Relaxed structures: monolayer GaSe on Hf(10-10)

The learned potential PET-MAD placed the sheet on the contact. DFT then relaxed the sheet and the contact's outer planes.

The sheet on a slab of the contact (Ga16Hf48Se16), relaxed in r2SCAN+rVV10:
80
Lattice="0 6.4956 0 -15.001 0 0 0 0 30.8565" pbc="T T F"
Hf -12.501 0 7.065
Hf -7.5 0 7.065
Hf -2.5 0 7.065
Hf -12.501 3.248 7.065
Hf -7.5 3.248 7.065
Hf -2.5 3.248 7.065
Hf -10.001 1.624 7.925
Hf -5 1.624 7.925
Hf 0 1.624 7.925
Hf -10.001 4.872 7.925
Hf -5 4.872 7.925
Hf 0 4.872 7.925
Hf -12.501 1.624 9.724
Hf -7.5 1.624 9.724
Hf -2.5 1.624 9.724
Hf -12.501 4.872 9.724
Hf -7.5 4.872 9.724
Hf -2.5 4.872 9.724
Hf -10.001 0 10.649
Hf -5 0 10.649
Hf 0 0 10.649
Hf -10.001 3.248 10.649
Hf -5 3.248 10.649
Hf 0 3.248 10.649
Hf -12.501 0 12.457
Hf -7.5 0 12.457
Hf -2.5 0 12.457
Hf -12.501 3.248 12.457
Hf -7.5 3.248 12.457
Hf -2.5 3.248 12.457
Hf -10.001 1.624 13.431
Hf -5 1.624 13.431
Hf 0 1.624 13.431
Hf -10.001 4.872 13.431
Hf -5 4.872 13.431
Hf 0 4.872 13.431
Hf -7.513 1.466 15.068
Hf -2.507 1.633 15.113
Hf -2.489 4.714 15.068
Hf -7.494 4.88 15.113
Hf -12.497 1.712 15.184
Hf -12.505 4.96 15.185
Hf 0 3.219 16.146
Hf -10.001 6.467 16.146
Hf -14.967 0.142 16.209
Hf -4.929 3.208 16.188
Hf -10.034 3.39 16.21
Hf -5.07 6.458 16.186
Se -7.509 3.06 17.105
Se -2.491 6.309 17.106
Se -11.61 1.883 17.852
Se -13.394 5.131 17.852
Se -0.295 1.905 18.477
Se -9.707 5.151 18.476
Se -4.233 2.35 18.724
Se -5.77 5.598 18.722
Ga -13.329 3.081 19.315
Ga -11.674 6.329 19.314
Ga -7.875 0.07 19.66
Ga -8.195 2.485 19.736
Ga -2.128 3.318 19.662
Ga -1.812 5.733 19.737
Ga -4.04 0.195 20.14
Ga -5.964 3.443 20.141
Ga -9.52 3.091 21.717
Ga -0.482 6.339 21.716
Ga -13.37 3.124 21.771
Ga -11.632 6.372 21.77
Ga -2.285 3.026 22.12
Ga -7.716 6.274 22.119
Ga -4.296 0.037 22.563
Ga -5.707 3.284 22.563
Se -13.527 5.291 22.849
Se -11.475 2.043 22.85
Se -0.188 1.978 22.927
Se -9.813 5.226 22.927
Se -7.779 2.039 23.195
Se -2.224 5.287 23.194
Se -3.905 2.129 23.763
Se -6.097 5.377 23.763

The sheet on a slab of the contact (Ga16Hf60Se16), relaxed in r2SCAN+rVV10:
92
Lattice="0 6.4956 0 -15.001 0 0 0 0 33.6105" pbc="T T F"
Hf -12.501 1.624 7.073
Hf -7.5 1.624 7.073
Hf -2.5 1.624 7.073
Hf -12.501 4.872 7.073
Hf -7.5 4.872 7.073
Hf -2.5 4.872 7.073
Hf -10.001 0 7.924
Hf -5 0 7.924
Hf 0 0 7.924
Hf -10.001 3.248 7.924
Hf -5 3.248 7.924
Hf 0 3.248 7.924
Hf -12.501 0 9.71
Hf -7.5 0 9.71
Hf -2.5 0 9.71
Hf -12.501 3.248 9.71
Hf -7.5 3.248 9.71
Hf -2.5 3.248 9.71
Hf -10.001 1.624 10.622
Hf -5 1.624 10.622
Hf 0 1.624 10.622
Hf -10.001 4.872 10.622
Hf -5 4.872 10.622
Hf 0 4.872 10.622
Hf -12.501 1.624 12.468
Hf -7.5 1.624 12.468
Hf -2.5 1.624 12.468
Hf -12.501 4.872 12.468
Hf -7.5 4.872 12.468
Hf -2.5 4.872 12.468
Hf -10.001 0 13.392
Hf -5 0 13.392
Hf 0 0 13.392
Hf -10.001 3.248 13.392
Hf -5 3.248 13.392
Hf 0 3.248 13.392
Hf -12.501 0 15.207
Hf -7.5 0 15.207
Hf -2.5 0 15.207
Hf -12.501 3.248 15.207
Hf -7.5 3.248 15.207
Hf -2.5 3.248 15.207
Hf -10.001 1.624 16.193
Hf -5 1.624 16.193
Hf 0 1.624 16.193
Hf -10.001 4.872 16.193
Hf -5 4.872 16.193
Hf 0 4.872 16.193
Hf -7.513 1.467 17.809
Hf -2.488 4.715 17.809
Hf -2.505 1.637 17.856
Hf -12.498 1.714 17.917
Hf -7.495 4.883 17.855
Hf -12.503 4.962 17.917
Hf -14.989 3.221 18.892
Hf -4.928 3.211 18.931
Hf -10.012 6.469 18.892
Hf -5.071 6.461 18.929
Hf -14.965 0.141 18.957
Hf -10.036 3.389 18.958
Se -7.508 3.061 19.848
Se -2.491 6.309 19.849
Se -11.613 1.881 20.597
Se -13.389 5.129 20.598
Se -0.296 1.904 21.223
Se -9.706 5.151 21.223
Se -4.232 2.35 21.467
Se -5.771 5.598 21.465
Ga -13.33 3.08 22.061
Ga -11.673 6.328 22.061
Ga -7.876 0.068 22.406
Ga -2.127 3.315 22.407
Ga -8.194 2.483 22.484
Ga -1.813 5.73 22.485
Ga -4.041 0.195 22.883
Ga -5.963 3.444 22.884
Ga -13.37 3.122 24.517
Ga -9.52 3.091 24.463
Ga -0.481 6.338 24.461
Ga -11.631 6.37 24.517
Ga -2.285 3.023 24.866
Ga -7.715 6.271 24.864
Ga -4.295 0.035 25.307
Ga -5.707 3.282 25.307
Se -11.475 2.041 25.596
Se -13.527 5.289 25.594
Se -0.187 1.976 25.673
Se -9.813 5.225 25.674
Se -7.778 2.037 25.939
Se -2.224 5.285 25.938
Se -3.906 2.127 26.507
Se -6.096 5.375 26.507
